Relaxed structures: InAs/In0.125Al0.75Ga0.125As0.625Sb0.375 on InP(001)

Each layer is strained to the substrate's lattice, and an alloy is one quasirandom cell.

A superlattice of the two layers (Al18As41Ga2In28Sb7), relaxed in r2SCAN:
96
Lattice="8.3226 0 0 0 8.3226 0 0 0 36.6238" pbc="T T T"
In 0.018 8.288 0.724
In 0.019 4.191 0.77
In 4.16 4.258 0.79
In 4.161 8.216 0.787
As 6.255 4.178 2.347
As 6.267 8.3 2.331
As 2.083 4.196 2.373
As 2.072 8.282 2.355
In 2.09 2.073 3.908
In 6.243 2.074 3.909
In 6.266 6.243 3.949
In 2.068 6.244 3.983
As 0.004 2.078 5.5
As 4.166 2.076 5.503
As 4.176 6.241 5.524
As 8.319 6.24 5.56
In 0 0.014 7.114
In 4.167 0.002 7.101
In 0.001 4.143 7.115
In 4.167 4.154 7.101
As 2.089 0.002 8.687
As 6.24 0.002 8.692
As 2.088 4.157 8.693
As 6.24 4.156 8.698
In 2.087 2.075 10.278
In 6.237 2.075 10.28
In 2.086 6.244 10.276
In 6.238 6.244 10.279
As 0 2.066 11.852
As 4.162 2.075 11.867
As 4.16 6.245 11.876
As 0.001 6.254 11.858
In 8.32 4.157 13.414
In 4.16 0.006 13.467
In 8.32 0.003 13.462
In 4.16 4.153 13.452
As 2.059 4.14 15.008
As 6.259 4.151 15.013
As 2.077 0.02 15.053
As 6.241 0.009 15.058
In 2.048 2.101 16.65
In 6.266 2.101 16.637
In 2.065 6.222 16.576
In 6.252 6.221 16.603
As 4.163 2.189 18.197
As 4.144 6.14 18.15
As 0.011 6.24 18.204
As 8.31 2.08 18.297
Al 4.146 4.185 19.624
Al 8.321 4.203 19.602
Al -0.001 8.279 19.6
In 4.149 8.309 19.621
As 2.059 4.184 21.009
As 6.246 4.281 20.973
As 6.347 8.209 21.055
As 1.961 8.302 21.084
Al 1.983 2.092 22.369
Al 2.055 6.233 22.449
In 6.338 2.103 22.457
Al 6.258 6.229 22.511
As 0.033 6.229 23.879
As 4.117 6.241 23.86
As 0.144 2.092 23.967
Sb 4.04 2.079 23.989
Al 0.116 4.183 25.286
Ga 0.098 8.301 25.295
Al 4.035 4.31 25.404
Ga 4.05 8.188 25.4
As 2.025 4.215 26.835
Sb 6.284 4.209 26.804
As 2.036 8.276 26.842
Sb 6.27 8.282 26.83
Al 2.05 2.091 28.166
Al 1.956 6.238 28.277
Al 6.256 2.098 28.353
Al 6.396 6.23 28.474
Sb 4.103 2.174 29.829
Sb 4.116 6.164 29.79
Sb 0.047 2.071 29.906
As 0.079 6.243 29.889
Al 0.038 4.284 31.388
Al 0.041 8.192 31.403
Al 4.115 4.195 31.509
In 4.114 8.308 31.504
As 6.275 4.298 32.753
As 6.372 8.186 32.844
As 2.033 4.201 32.891
As 1.936 8.284 32.981
Al 1.946 2.098 34.243
In 6.386 2.102 34.216
Al 6.265 6.221 34.321
Al 2.057 6.224 34.365
Sb 4.088 2.077 35.739
As 4.173 6.236 35.679
As 8.312 6.215 35.727
As 0.105 2.101 35.829
